Relaxed structures from a DFT study of an O vacancy holding one H in amorphous In-Ga-Zn oxide (In:Ga:Zn = 5:1:6)

They can include metastable forms and reference structures, such as a clean host or a free molecule. Learned potentials proposed many of the starting structures, and made any amorphous part.

A periodic cell (Ga6HIn30O89Zn36, charge -1), relaxed in HSE06:
162
Lattice="12.7801 0 0 0 12.7801 0 0 0 12.7801" pbc="T T T"
Zn 11.738 1.41 0.231
Zn 1.893 5.984 0.156
O 1.961 10.282 0.181
Zn 8.151 7.035 0.275
Zn 9.746 3.985 0.36
O 7.187 0.071 0.478
O 5.433 9.619 0.517
O 4.136 12.686 0.644
In 11.679 6.302 0.779
Zn 4.494 7.987 0.844
O 10.684 12.628 0.903
O 5.369 2.793 1.133
In 8.825 1.035 1.207
O 0.309 2.286 1.244
Zn 6.853 4.043 1.332
In 5.671 11.551 1.358
O 0.755 5.543 1.685
O 8.525 3.017 1.759
H 12.614 11.145 1.816
O 7.991 7.986 1.895
O 10.831 4.633 1.989
In 8.879 9.876 1.956
Zn 2.357 10.102 2.176
In 12.048 9.523 2.304
O 11.251 7.593 2.402
O 1.205 8.563 2.408
Zn 1.081 1.17 2.747
Ga 4.97 2.031 2.734
Zn 12.633 3.998 2.674
O 4.462 7.624 2.74
O 6.662 5.267 2.804
O 4.141 10.616 2.757
O 7.028 10.71 2.839
Zn 10.681 12.159 2.911
O 5.619 0.338 3.139
O 3.126 1.582 3.05
O 1.786 11.923 3.135
O 9.039 0.445 3.252
Zn 7.791 6.756 3.268
In 9.383 3.965 3.414
In 1.489 6.695 3.393
In 5.618 9.206 3.434
O 2.937 5.195 3.506
O 12.243 0.267 3.629
In 4.904 5.81 3.71
In 3.71 12.368 3.843
Zn 7.313 12.421 3.862
O 0.775 2.842 3.975
Ga 11.049 6.752 4.009
O 4.992 3.193 4.149
O 9.37 5.961 4.22
O 12.445 5.576 4.287
In 2.806 3.314 4.356
O 12.128 10.186 4.362
Ga 0.536 11.61 4.496
O 7.954 3.076 4.638
O 6.717 7.7 4.585
O 10.772 3.033 4.746
Zn 12.354 1.601 5.103
In 9.237 1.617 5.301
O 1.831 7.554 5.269
O 11.207 7.892 5.44
O 5.074 9.792 5.379
Zn 10.562 9.757 5.433
O 8.7 10.225 5.384
O 1.762 10.345 5.607
In 6.358 3.71 5.746
O 5.05 5.328 5.722
Zn 3.275 8.998 5.745
O 7.556 0.196 5.781
Zn 0.394 8.864 5.76
O 3.846 12.514 5.89
O 10.342 12.684 5.901
In 12.044 4.465 6.05
Zn 8.822 6.104 6.09
In 7.242 8.926 6.095
O 0.45 12.646 6.064
O 2.954 2.692 6.261
Ga 8.836 11.748 6.352
Zn 5.078 11.181 6.842
O 12.383 2.554 6.889
O 7.548 5.003 6.968
O 1.101 4.818 7.078
O 10.509 5.493 7.113
O 8.741 7.782 7.144
In 4.241 1.384 7.185
Zn 5.344 6.303 7.233
O 3.792 7.65 7.154
In 2.058 11.783 7.163
Zn 11.721 11.964 7.168
In 1.961 6.659 7.336
O 11.291 10.052 7.276
O 9.075 2.225 7.421
O 5.975 2.534 7.505
In 10.943 7.635 7.562
O 0.324 7.996 7.649
O 6.364 9.808 7.706
In 1.553 2.827 7.774
O 3.513 10.441 7.969
In 7.413 1.009 8.062
Zn 10.975 2.031 8.135
O 8.544 11.836 8.144
O 5.562 12.704 8.133
O 2.46 0.8 8.209
In 8.918 4.238 8.324
Zn 4.812 8.8 8.39
O 11.367 0.274 8.772
O 5.946 6.997 8.865
Zn 7.838 7.556 8.901
Zn 12.514 9.577 8.879
O 0.841 11.238 8.908
O 3.432 3.043 9.148
Zn 7.386 10.634 9.103
O 2.652 6.335 9.514
O 10.527 3.361 9.55
O 12.387 5.776 9.636
O 10.944 8.267 9.621
Zn 9.787 12.334 9.618
O 0.645 2.238 9.741
Zn 5.501 3.056 9.654
O 8.776 5.968 9.685
Zn 0.174 0.102 9.862
O 7.56 3.509 9.902
In 2.669 10.189 9.862
O 8.351 0.825 10.045
Zn 4.899 12.385 9.958
Zn 2.653 1.474 10.091
O 8.097 9.082 10.058
Zn 3.029 4.532 10.269
Zn 0.962 6.985 10.272
O 4.394 9.001 10.309
O 1.084 8.985 10.436
In 12.443 3.91 10.498
O 5.051 4.815 10.641
In 10.62 6.328 10.564
In 4.502 6.934 10.643
O 6.38 11.294 10.646
O 3.1 12.069 10.586
Zn 9.136 2.476 10.681
O 5.458 1.386 10.78
In 7.095 5.309 10.908
O 10.569 11.19 10.897
In 9.872 9.249 11.284
Zn 7.074 0.229 11.371
O 1.585 4.435 11.637
In 6.616 9.402 11.637
O 6.505 7.221 11.753
O 0.149 12.691 11.909
O 2.676 1.612 12.032
O 11.235 4.812 12.013
O 0.426 7.248 12.309
O 10.032 7.316 12.311
Ga 0.741 9.075 12.28
O 9.991 2.117 12.402
Ga 11.528 11.524 12.428
O 3.502 6.871 12.498
In 2.333 12.303 12.51
Zn 4.658 1.605 12.555
O 11.813 9.705 12.695
O 8.441 9.866 12.669
Zn 1.557 2.922 12.771
O 8.021 5.021 12.761

A periodic cell (Ga6HIn30O89Zn36, charge +1), relaxed in r2SCAN:
162
Lattice="12.7801 0 0 0 12.7801 0 0 0 12.7801" pbc="T T T"
Zn 11.83 1.574 0.144
Zn 1.797 6.062 0.055
O 11.986 9.97 0.182
O 2.03 10.327 0.198
Zn 9.711 4 0.326
Zn 8.052 7.058 0.338
O 7.291 0.096 0.511
O 5.414 9.622 0.582
O 4.194 12.766 0.6
In 11.624 6.339 0.839
Zn 4.351 8.043 0.779
O 10.92 12.776 1.006
O 5.343 2.859 1.141
O 0.399 2.404 1.239
In 8.985 0.971 1.284
Zn 6.855 4.061 1.342
In 5.714 11.618 1.322
O 8.527 2.97 1.737
O 0.787 5.632 1.658
O 10.842 4.593 1.948
O 7.749 8.032 1.948
In 8.81 9.851 1.925
Zn 2.36 10.092 2.146
In 11.77 9.473 2.268
H 11.695 0.445 2.451
Zn 12.701 4.039 2.548
O 11.111 7.534 2.51
O 1.032 8.716 2.454
Zn 1.182 1.248 2.695
Ga 4.972 2.057 2.722
O 4.23 7.677 2.689
O 4.103 10.671 2.715
O 7.039 10.741 2.84
O 6.672 5.244 2.869
O 1.719 11.962 3.046
O 5.598 0.351 3.11
O 3.095 1.622 3.054
In 5.589 9.198 3.229
O 9.035 0.323 3.343
O 12.142 0.445 3.333
Zn 7.83 6.743 3.304
In 9.366 3.985 3.372
In 1.561 6.811 3.368
O 2.976 5.273 3.57
In 4.944 5.98 3.8
Zn 10.483 11.903 3.846
In 3.692 12.391 3.823
Zn 7.234 12.428 3.89
O 0.737 2.953 4.063
O 11.837 10.524 4.059
O 4.979 3.091 4.224
O 12.517 5.6 4.187
Ga 11.104 6.774 4.157
O 9.399 5.985 4.27
In 2.841 3.383 4.379
Ga 0.628 11.398 4.423
O 6.506 7.617 4.49
O 10.758 2.869 4.597
O 7.954 3.105 4.63
Zn 12.377 1.493 5.029
In 9.173 1.612 5.311
O 1.883 7.606 5.321
O 5.096 9.903 5.257
O 8.745 10.086 5.452
In 12.154 4.156 5.636
O 1.669 10.29 5.561
In 6.346 3.716 5.732
O 11.432 7.687 5.746
Zn 3.337 9.046 5.727
O 7.519 0.149 5.808
O 4.982 5.3 5.805
O 0.403 12.624 5.827
O 10.315 12.591 5.779
O 3.758 12.579 5.884
In 7.011 8.955 5.968
Zn 0.348 8.871 6.086
Zn 8.913 6.12 6.157
O 2.902 2.872 6.335
Ga 8.784 11.662 6.33
Zn 10.133 9.04 6.469
O 12.401 2.453 6.831
Zn 5.039 11.251 6.823
O 10.549 5.129 6.94
O 7.532 5.065 6.983
O 4.095 7.679 7.031
O 8.602 7.854 6.997
O 0.879 5.003 7.095
In 2.003 11.812 7.109
Zn 11.728 11.936 7.067
In 4.179 1.482 7.22
In 2.347 6.585 7.213
O 11.633 10.015 7.173
Zn 5.654 6.205 7.279
O 9.078 2.19 7.405
O 5.984 2.567 7.525
In 12.012 6.442 7.602
O 6.341 9.912 7.67
In 1.472 2.869 7.815
O 3.45 10.384 7.823
O 0.688 7.895 7.907
In 7.388 0.995 8.065
Zn 10.987 2.037 8.116
O 8.608 11.817 8.135
O 5.492 12.747 8.127
O 2.334 0.826 8.163
In 8.933 4.219 8.319
Zn 4.902 8.803 8.387
O 11.403 0.244 8.666
Zn 7.967 7.621 8.849
O 6.072 6.971 8.942
O 0.836 11.223 8.873
Zn 12.421 9.553 8.979
O 3.455 2.996 9.133
Zn 7.376 10.676 9.097
O 2.728 6.297 9.41
O 10.547 3.34 9.53
O 12.348 5.872 9.618
O 8.869 6.021 9.64
Zn 9.83 12.387 9.602
O 0.612 2.3 9.734
Zn 5.551 3.076 9.654
Zn 0.209 0.114 9.791
In 2.686 10.23 9.78
O 7.597 3.55 9.905
O 11.019 8.466 9.861
O 8.371 0.839 10.025
O 8.07 9.12 10.048
Zn 4.933 12.461 9.993
Zn 2.631 1.448 10.063
Zn 1.064 7.124 10.093
Zn 3.066 4.504 10.251
O 4.452 9.045 10.277
In 12.376 3.95 10.53
O 1.147 9.045 10.501
O 3.111 12.126 10.527
O 5.057 4.806 10.644
In 4.524 6.935 10.607
Zn 9.134 2.495 10.693
In 10.616 6.549 10.669
O 6.393 11.35 10.652
O 5.545 1.429 10.788
In 7.126 5.389 10.859
O 10.565 11.308 10.976
In 9.787 9.379 11.328
Zn 7.149 0.258 11.414
O 1.549 4.505 11.55
In 6.512 9.418 11.601
O 0.225 0.026 11.845
O 6.46 7.242 11.791
O 2.725 1.68 11.992
O 11.188 4.919 11.989
O 0.298 7.329 12.306
Ga 0.778 9.119 12.332
O 10.061 2.155 12.366
O 3.374 6.988 12.378
Ga 11.584 11.702 12.428
Zn 4.7 1.699 12.52
O 9.952 7.437 12.463
In 2.384 12.35 12.487
Zn 1.622 3.004 12.706
O 8.324 9.957 12.67
O 8.004 5.054 12.771

A periodic cell (Ga6HIn30O89Zn36, charge +1), relaxed in HSE06:
162
Lattice="12.7801 0 0 0 12.7801 0 0 0 12.7801" pbc="T T T"
Zn 1.831 6.063 0.073
Zn 11.819 1.567 0.153
O 11.994 9.976 0.202
O 2.014 10.341 0.213
Zn 9.72 4.006 0.335
Zn 8.084 7.051 0.316
O 7.299 0.082 0.511
O 5.419 9.642 0.54
O 4.197 12.739 0.584
In 11.653 6.337 0.829
Zn 4.419 8.025 0.785
O 10.902 0.002 1.003
O 0.402 2.405 1.226
O 5.35 2.842 1.153
In 8.973 0.98 1.283
In 5.711 11.605 1.32
Zn 6.858 4.06 1.357
O 0.797 5.644 1.671
O 8.539 2.975 1.754
O 10.853 4.596 1.945
O 7.809 8 1.932
In 8.807 9.83 1.92
Zn 2.341 10.102 2.158
In 11.756 9.463 2.28
H 11.697 0.462 2.446
Zn 12.715 4.041 2.543
O 11.15 7.514 2.504
O 1.024 8.716 2.492
Zn 1.185 1.264 2.698
Ga 4.973 2.051 2.733
O 4.272 7.693 2.693
O 4.097 10.679 2.72
O 7.027 10.722 2.832
O 6.631 5.256 2.863
O 5.59 0.341 3.106
O 3.099 1.63 3.057
O 1.723 11.973 3.071
O 9.03 0.337 3.333
O 12.143 0.462 3.321
Zn 7.805 6.737 3.306
In 5.559 9.229 3.285
In 9.398 3.974 3.376
In 1.53 6.809 3.398
O 2.97 5.289 3.599
In 4.933 6 3.797
Zn 10.49 11.925 3.834
In 3.689 12.4 3.82
Zn 7.239 12.428 3.87
O 11.844 10.543 4.044
O 0.752 2.959 4.064
Ga 11.091 6.761 4.149
O 4.98 3.057 4.248
O 12.506 5.591 4.203
O 9.393 5.971 4.262
In 2.854 3.39 4.383
Ga 0.628 11.402 4.433
O 6.516 7.655 4.494
O 10.763 2.869 4.614
O 7.977 3.122 4.634
Zn 12.386 1.5 5.028
In 9.168 1.619 5.315
O 1.855 7.605 5.338
O 5.081 9.901 5.281
O 8.733 10.099 5.473
In 12.155 4.157 5.645
O 1.649 10.298 5.579
In 6.361 3.711 5.722
O 11.411 7.676 5.737
O 7.528 0.16 5.795
O 5.032 5.303 5.771
Zn 3.311 9.059 5.775
O 0.399 12.629 5.831
O 10.31 12.604 5.773
O 3.75 12.587 5.874
In 7.022 8.964 5.976
Zn 0.323 8.872 6.081
Zn 8.919 6.109 6.159
O 2.904 2.88 6.336
Ga 8.784 11.681 6.328
Zn 10.122 9.033 6.456
O 12.414 2.468 6.833
Zn 5.027 11.252 6.832
O 10.559 5.128 6.947
O 7.547 5.044 6.988
O 4.063 7.652 7.035
O 8.59 7.846 6.994
O 0.877 5.013 7.103
In 2.002 11.828 7.107
Zn 11.723 11.938 7.063
In 4.183 1.483 7.197
In 2.311 6.605 7.237
O 11.61 10.018 7.173
Zn 5.651 6.197 7.269
O 9.076 2.186 7.408
O 5.983 2.553 7.499
In 12.011 6.433 7.601
O 6.331 9.9 7.666
In 1.482 2.867 7.808
O 3.429 10.379 7.8
O 0.656 7.896 7.906
In 7.386 0.998 8.062
Zn 10.998 2.044 8.118
O 8.595 11.826 8.129
O 5.494 12.755 8.119
O 2.354 0.836 8.153
In 8.925 4.21 8.326
Zn 4.906 8.775 8.378
O 11.395 0.246 8.67
O 0.835 11.221 8.849
O 6.058 6.984 8.923
Zn 7.958 7.612 8.852
Zn 12.412 9.539 8.963
O 3.453 3.016 9.136
Zn 7.37 10.669 9.083
O 2.712 6.317 9.428
O 10.545 3.349 9.528
O 12.333 5.882 9.616
O 8.859 6.012 9.65
Zn 9.821 12.383 9.602
O 0.615 2.339 9.72
Zn 5.541 3.074 9.663
Zn 0.18 0.065 9.806
In 2.68 10.217 9.751
O 7.593 3.553 9.905
O 11.018 8.454 9.874
O 8.363 0.839 10.021
O 8.079 9.124 10.039
Zn 4.933 12.456 9.986
Zn 2.625 1.47 10.054
Zn 1.048 7.129 10.136
Zn 3.064 4.526 10.249
O 4.42 9.03 10.252
In 12.382 3.972 10.516
O 1.139 9.068 10.502
O 3.107 12.099 10.504
O 5.068 4.825 10.631
In 4.529 6.943 10.61
O 6.392 11.337 10.643
Zn 9.138 2.489 10.684
In 10.603 6.539 10.663
O 5.537 1.421 10.791
In 7.125 5.378 10.867
O 10.559 11.302 10.984
In 9.792 9.371 11.317
Zn 7.14 0.244 11.409
O 1.553 4.504 11.563
In 6.542 9.421 11.599
O 0.213 0.009 11.841
O 6.48 7.248 11.766
O 2.721 1.649 11.986
O 11.208 4.926 11.983
O 0.341 7.338 12.311
Ga 0.774 9.138 12.33
O 10.049 2.164 12.373
O 3.432 6.955 12.4
Ga 11.571 11.696 12.441
Zn 4.7 1.68 12.531
O 9.985 7.429 12.45
In 2.405 12.326 12.455
Zn 1.636 2.988 12.696
O 8.343 9.929 12.663
O 8.004 5.043 12.762

A periodic cell (Ga6HIn30O89Zn36, charge +1), relaxed in r2SCAN:
162
Lattice="12.7801 0 0 0 12.7801 0 0 0 12.7801" pbc="T T T"
Zn 1.796 6.058 0.079
O 11.974 9.954 0.14
O 2.036 10.298 0.21
Zn 11.769 1.524 0.278
Zn 9.677 4.023 0.309
Zn 8.028 7.085 0.31
O 7.204 0.118 0.441
O 5.413 9.647 0.526
O 4.149 0.012 0.634
In 11.608 6.325 0.825
Zn 4.314 8.105 0.767
O 10.801 12.688 1.032
O 5.308 2.866 1.127
In 8.85 1.061 1.193
O 0.359 2.44 1.242
Zn 6.794 4.107 1.329
In 5.678 11.62 1.3
O 8.468 3.047 1.708
O 0.762 5.641 1.661
O 10.824 4.591 1.933
O 7.725 8.051 1.932
In 8.795 9.859 1.875
In 11.687 9.437 2.206
Zn 2.324 10.076 2.187
O 11.044 7.51 2.49
O 0.942 8.724 2.462
Zn 12.676 4.054 2.559
Zn 1.154 1.3 2.69
Ga 4.93 2.051 2.702
O 4.229 7.712 2.672
O 4.129 10.648 2.68
O 7.066 10.768 2.805
O 6.634 5.273 2.863
O 1.772 11.86 3.024
O 5.593 0.356 3.091
O 3.056 1.621 3.062
Zn 10.748 12.403 3.107
O 9.017 0.449 3.243
In 5.615 9.208 3.214
Zn 7.814 6.754 3.285
In 9.351 4 3.361
In 1.508 6.818 3.38
O 12.42 0.423 3.539
O 2.958 5.307 3.562
In 4.917 6.021 3.792
In 3.698 12.365 3.802
Zn 7.263 12.463 3.842
O 11.784 10.673 4.015
O 0.732 3.064 4.102
O 4.96 3.079 4.21
O 12.494 5.667 4.193
Ga 11.062 6.807 4.167
O 9.368 6.001 4.268
In 2.836 3.415 4.378
Ga 0.617 11.644 4.449
O 6.511 7.638 4.484
O 10.767 2.919 4.574
O 7.958 3.108 4.624
H 11.226 10.4 4.762
Zn 12.4 1.513 5.126
O 5.085 9.912 5.237
In 9.216 1.626 5.285
O 1.885 7.634 5.314
O 8.799 10.052 5.466
O 1.609 10.34 5.527
In 12.178 4.189 5.62
O 7.566 0.146 5.748
In 6.338 3.717 5.702
O 11.416 7.759 5.724
Zn 3.317 9.068 5.687
O 4.971 5.3 5.78
O 10.377 12.666 5.761
O 3.752 12.559 5.864
In 7.027 8.979 5.953
O 0.45 12.664 6.017
Zn 0.374 8.891 6.082
Zn 8.89 6.108 6.153
Ga 8.883 11.684 6.234
O 2.885 2.853 6.323
Zn 10.093 8.996 6.629
Zn 5.031 11.235 6.801
O 12.396 2.507 6.862
O 10.544 5.161 6.935
O 7.507 5.06 6.977
O 4.084 7.686 7.008
O 8.569 7.83 7.017
O 0.884 5.035 7.094
O 11.6 10.063 7.143
Zn 11.704 11.996 7.116
In 4.184 1.463 7.164
In 2.336 6.611 7.223
In 2.011 11.791 7.159
Zn 5.63 6.201 7.262
O 9.075 2.213 7.389
O 5.974 2.558 7.494
In 12.008 6.46 7.604
O 6.323 9.891 7.656
In 1.491 2.869 7.831
O 3.442 10.371 7.842
O 0.667 7.929 7.888
In 7.397 0.978 7.991
Zn 10.971 2.053 8.116
O 8.629 11.817 8.061
O 5.505 12.732 8.082
O 2.397 0.82 8.194
In 8.908 4.217 8.314
Zn 4.882 8.795 8.377
O 11.388 0.281 8.721
O 6.037 6.947 8.936
Zn 7.915 7.602 8.857
O 0.822 11.229 8.927
Zn 12.424 9.562 8.966
Zn 7.39 10.693 9.033
O 3.421 3.043 9.128
O 2.711 6.318 9.421
O 10.521 3.346 9.541
Zn 5.524 3.081 9.626
O 12.34 5.867 9.617
O 8.844 6.013 9.633
Zn 9.798 12.378 9.578
O 0.607 2.293 9.744
Zn 0.195 0.134 9.835
O 10.996 8.451 9.791
In 2.678 10.215 9.809
O 7.57 3.543 9.902
Zn 4.9 12.448 9.93
O 8.344 0.838 9.984
O 8.06 9.132 10.005
Zn 2.662 1.456 10.067
Zn 1.047 7.098 10.146
Zn 3.042 4.523 10.267
O 4.451 9.039 10.272
In 12.359 3.941 10.527
O 1.136 9.025 10.502
In 10.595 6.539 10.646
In 4.509 6.934 10.617
O 6.379 11.35 10.581
O 3.113 12.099 10.56
Zn 9.116 2.478 10.678
O 5.034 4.803 10.66
O 5.474 1.427 10.752
In 7.1 5.383 10.849
O 10.546 11.298 10.947
Zn 7.09 0.264 11.34
In 9.774 9.368 11.278
In 6.497 9.435 11.547
O 1.524 4.516 11.559
O 6.457 7.259 11.757
O 0.182 0.025 11.902
O 2.689 1.67 11.99
O 11.159 4.912 11.976
O 0.289 7.317 12.3
Ga 0.781 9.108 12.333
O 10.022 2.132 12.384
O 3.353 7.01 12.385
O 9.942 7.447 12.432
Ga 11.542 11.683 12.415
Zn 4.671 1.696 12.508
In 2.358 12.336 12.51
O 8.317 9.96 12.626
Zn 1.579 2.991 12.688
O 7.974 5.085 12.758

A periodic cell (Ga6HIn30O89Zn36, charge +1), relaxed in HSE06:
162
Lattice="12.7801 0 0 0 12.7801 0 0 0 12.7801" pbc="T T T"
Zn 1.824 6.06 0.087
O 11.981 9.957 0.158
O 2.016 10.314 0.223
Zn 11.762 1.515 0.28
Zn 9.686 4.029 0.32
Zn 8.059 7.074 0.288
O 7.212 0.108 0.446
O 5.416 9.662 0.492
O 4.153 12.764 0.618
In 11.635 6.323 0.813
Zn 4.384 8.077 0.773
O 10.788 12.692 1.018
O 5.314 2.85 1.14
In 8.838 1.073 1.194
O 0.358 2.438 1.232
Zn 6.799 4.104 1.343
In 5.675 11.606 1.3
O 8.479 3.052 1.728
O 0.774 5.655 1.67
O 10.834 4.596 1.932
O 7.785 8.017 1.913
In 8.788 9.838 1.868
In 11.673 9.427 2.214
Zn 2.302 10.091 2.198
Zn 12.69 4.059 2.55
O 11.077 7.491 2.481
O 0.93 8.725 2.496
Zn 1.148 1.325 2.706
Ga 4.93 2.046 2.715
O 4.268 7.723 2.678
O 4.124 10.657 2.683
O 7.056 10.747 2.799
O 6.598 5.285 2.857
O 5.585 0.348 3.089
O 3.059 1.628 3.068
O 1.778 11.867 3.056
Zn 10.753 12.41 3.08
O 9.02 0.456 3.231
Zn 7.791 6.75 3.288
In 5.582 9.239 3.27
In 9.381 3.991 3.367
In 1.481 6.817 3.405
O 12.421 0.423 3.542
O 2.95 5.322 3.592
In 4.906 6.034 3.788
In 3.695 12.373 3.799
Zn 7.271 12.462 3.823
O 11.784 10.677 4.013
O 0.745 3.07 4.1
O 4.961 3.053 4.231
O 12.485 5.66 4.205
Ga 11.052 6.794 4.156
O 9.365 5.987 4.26
In 2.846 3.421 4.384
O 6.523 7.679 4.485
Ga 0.609 11.649 4.46
O 10.771 2.915 4.591
O 7.979 3.123 4.63
H 11.214 10.429 4.752
Zn 12.387 1.511 5.131
In 9.21 1.632 5.293
O 1.859 7.635 5.327
O 5.069 9.91 5.26
O 8.791 10.072 5.485
O 1.587 10.349 5.547
In 12.189 4.184 5.621
O 7.576 0.155 5.735
In 6.352 3.713 5.695
O 5.019 5.305 5.748
O 11.397 7.748 5.712
Zn 3.287 9.082 5.735
O 10.373 12.686 5.778
O 3.747 12.567 5.855
In 7.04 8.989 5.959
O 0.448 12.669 6.022
Zn 0.349 8.893 6.077
Zn 8.901 6.098 6.156
Ga 8.884 11.703 6.242
O 2.891 2.861 6.324
Zn 10.087 8.991 6.607
Zn 5.021 11.237 6.808
O 12.409 2.52 6.865
O 10.555 5.157 6.938
O 7.522 5.043 6.981
O 4.055 7.662 7.011
O 8.559 7.826 7.011
In 4.19 1.462 7.141
O 0.884 5.043 7.096
O 11.582 10.063 7.146
Zn 11.706 11.996 7.123
In 2.305 6.628 7.239
In 2.009 11.807 7.156
Zn 5.628 6.198 7.25
O 9.069 2.211 7.396
O 5.974 2.543 7.47
In 12.01 6.443 7.599
O 6.316 9.882 7.649
In 1.502 2.861 7.826
O 3.421 10.364 7.817
O 0.638 7.922 7.887
In 7.396 0.981 7.994
Zn 10.979 2.062 8.117
O 8.613 11.829 8.062
O 5.508 12.739 8.076
O 2.418 0.829 8.185
In 8.9 4.21 8.321
Zn 4.887 8.771 8.366
O 11.379 0.287 8.728
O 6.025 6.963 8.917
Zn 7.911 7.596 8.857
O 0.821 11.233 8.905
Zn 12.414 9.555 8.955
Zn 7.381 10.686 9.023
O 3.415 3.062 9.13
O 2.698 6.338 9.432
O 10.52 3.357 9.54
Zn 5.515 3.08 9.635
O 12.327 5.873 9.614
O 8.836 6.006 9.641
Zn 9.79 12.378 9.582
O 0.607 2.322 9.731
Zn 0.175 0.109 9.845
O 10.994 8.441 9.808
In 2.673 10.205 9.78
O 7.566 3.548 9.901
Zn 4.902 12.442 9.925
O 8.335 0.84 9.986
O 8.065 9.135 9.999
Zn 2.667 1.477 10.061
Zn 1.033 7.109 10.166
O 4.425 9.029 10.249
Zn 3.039 4.547 10.264
In 12.366 3.96 10.513
O 1.131 9.048 10.501
O 3.109 12.075 10.538
O 5.044 4.823 10.643
In 10.585 6.53 10.639
In 4.516 6.943 10.615
O 6.378 11.339 10.577
Zn 9.119 2.476 10.672
O 5.465 1.421 10.755
In 7.1 5.374 10.856
O 10.538 11.288 10.953
Zn 7.081 0.251 11.34
In 9.775 9.359 11.268
In 6.52 9.435 11.545
O 1.526 4.51 11.569
O 6.473 7.263 11.734
O 0.171 0.012 11.897
O 2.685 1.641 11.987
O 11.177 4.919 11.97
O 0.326 7.327 12.305
Ga 0.777 9.125 12.329
O 10.008 2.141 12.395
O 3.409 6.976 12.402
O 9.97 7.439 12.418
Ga 11.533 11.673 12.419
Zn 4.671 1.677 12.521
In 2.378 12.315 12.479
O 8.331 9.935 12.62
Zn 1.591 2.975 12.681
O 7.974 5.071 12.747

A periodic cell (Ga6HIn30O89Zn36, charge +1), relaxed in r2SCAN:
162
Lattice="12.7801 0 0 0 12.7801 0 0 0 12.7801" pbc="T T T"
Zn 1.516 3.052 0.027
O 1.979 10.294 0.09
Zn 1.929 6.092 0.152
Zn 11.778 1.377 0.317
Zn 8.232 6.867 0.273
Zn 9.8 3.934 0.386
O 7.242 12.735 0.544
O 5.891 9.605 0.631
O 4.079 0.006 0.668
Zn 4.921 7.806 0.749
In 11.67 6.382 0.793
O 10.703 12.531 1.044
O 5.343 2.786 1.201
In 8.884 0.982 1.254
O 0.283 2.41 1.293
Zn 6.883 3.95 1.341
In 5.589 11.659 1.397
In 7.966 9.774 1.511
O 0.75 5.588 1.651
H 12.693 11.176 1.678
O 8.559 2.971 1.772
O 8.274 7.836 1.885
O 10.766 4.761 1.995
Zn 2.41 10.082 2.056
In 12.262 9.546 2.214
O 11.26 7.761 2.406
O 1.315 8.548 2.438
O 4.788 7.494 2.639
O 4.181 10.564 2.567
Zn 12.565 4.075 2.671
Zn 1.169 1.367 2.769
Ga 4.873 1.993 2.783
O 6.888 5.221 2.838
O 6.973 10.735 3.011
O 5.556 0.308 3.216
O 3.065 1.568 3.186
O 1.845 11.739 3.169
Zn 10.803 12.339 3.167
O 9.06 0.399 3.307
In 9.256 4.13 3.397
O 2.959 5.192 3.444
In 1.5 6.671 3.407
Zn 7.713 6.876 3.384
O 12.436 0.47 3.582
In 4.973 5.612 3.603
In 5.449 9.215 3.599
Zn 7.299 12.5 3.929
Ga 11.059 6.898 4.007
O 11.693 10.67 3.997
In 3.724 12.14 3.998
O 0.731 3.06 4.097
O 4.985 3.277 4.11
O 12.437 5.696 4.234
O 9.379 6.13 4.267
In 2.789 3.374 4.444
Ga 0.521 11.653 4.47
O 7.917 3.147 4.666
O 10.742 3.152 4.662
O 6.742 7.92 4.693
Zn 12.397 1.648 5.135
O 4.585 10.193 5.208
In 9.263 1.749 5.316
O 1.875 7.529 5.302
O 8.89 10.33 5.348
O 11.371 7.999 5.476
Zn 10.757 9.861 5.502
O 1.491 10.328 5.633
O 5.101 5.407 5.679
O 7.587 0.269 5.814
In 6.33 3.731 5.812
Zn 3.145 9.038 5.803
O 10.428 0.054 5.862
In 12.085 4.443 5.914
Zn 0.423 8.754 5.947
O 3.739 12.627 6.004
O 0.466 12.723 6.035
Zn 8.869 6.041 6.117
In 7.606 8.975 6.174
Ga 8.936 11.865 6.315
O 3.023 2.855 6.372
O 12.337 2.567 6.89
Zn 5.017 11.269 6.862
O 1.086 4.823 7.045
O 7.52 5.083 7.034
O 10.543 5.421 7.084
O 3.866 7.697 7.128
Zn 5.469 6.38 7.183
O 8.921 7.737 7.2
In 2.001 11.818 7.191
Zn 11.761 12.095 7.189
In 4.208 1.467 7.319
In 2.087 6.586 7.326
O 11.473 10.177 7.276
O 9.081 2.271 7.445
O 6.358 9.883 7.527
O 6.001 2.57 7.559
In 11.096 7.43 7.627
In 1.492 2.84 7.784
O 0.408 7.916 7.766
O 3.471 10.422 7.95
In 7.427 1.027 8.083
O 8.615 11.862 8.113
O 2.371 0.845 8.247
Zn 10.968 2.096 8.181
O 5.553 12.735 8.175
Zn 4.858 8.852 8.349
In 8.9 4.237 8.371
O 11.372 0.339 8.799
O 5.976 7.062 8.87
Zn 7.887 7.524 8.886
Zn 12.533 9.629 8.893
Zn 7.367 10.7 8.994
O 0.864 11.289 8.993
O 3.526 2.977 9.217
O 2.665 6.3 9.481
O 10.506 3.386 9.618
O 12.35 5.77 9.582
O 11.004 8.26 9.611
Zn 9.81 12.348 9.643
Zn 5.538 3.047 9.708
O 8.76 5.973 9.728
O 0.64 2.27 9.765
Zn 0.157 0.14 9.91
O 7.557 3.49 9.943
O 8.103 9.12 9.937
In 2.703 10.26 9.898
Zn 4.907 12.488 10.013
O 8.367 0.809 10.081
Zn 2.595 1.479 10.133
Zn 0.937 6.994 10.16
Zn 3.041 4.487 10.28
O 4.51 9.062 10.315
O 1.14 8.97 10.375
In 12.445 3.925 10.539
In 10.622 6.304 10.597
In 4.452 6.945 10.588
O 6.392 11.339 10.571
O 3.122 12.148 10.634
Zn 9.142 2.46 10.74
O 5.038 4.846 10.659
O 5.532 1.409 10.883
In 7.066 5.307 10.928
O 10.694 11.202 10.851
In 9.931 9.259 11.177
Zn 7.118 0.207 11.435
In 6.548 9.407 11.416
O 1.605 4.521 11.626
O 6.481 7.249 11.892
O 0.125 12.743 11.975
O 2.623 1.706 12.072
O 11.243 4.823 12.053
Ga 0.753 9.079 12.194
O 0.416 7.264 12.261
O 10.02 7.356 12.296
O 10.042 2.051 12.44
O 8.495 10.077 12.414
O 3.545 6.988 12.492
Ga 11.524 11.518 12.469
Zn 4.598 1.699 12.56
In 2.267 12.38 12.551
O 11.816 9.683 12.692
O 8.027 4.933 12.753
